Relaxed structures from a DFT study of gaseous Mo(CO); name: carbonylmolybdenum

They can include metastable forms and fragments. An ion may have rearranged or come apart. Learned potentials proposed many of the starting structures.

The neutral form of Mo(CO) (1 C, 1 Mo and 1 O atoms, quintet), relaxed in ωB97X-D3(BJ):
3
pbc="F F F"
Mo 1.319 -0.671 -0.786
C -0.203 0.104 0.12
O -1.115 0.567 0.667

The cation of Mo(CO) (1 C, 1 Mo and 1 O atoms, charge +1, sextet), relaxed in ωB97X-D3(BJ):
3
pbc="F F F"
Mo 1.439 -0.761 -0.843
C -0.281 0.148 0.164
O -1.158 0.613 0.679

The anion of Mo(CO) (1 C, 1 Mo and 1 O atoms, charge -1, quartet), relaxed in ωB97X-D3(BJ):
3
pbc="F F F"
Mo 1.312 -0.694 -0.768
C -0.192 0.101 0.113
O -1.12 0.593 0.656
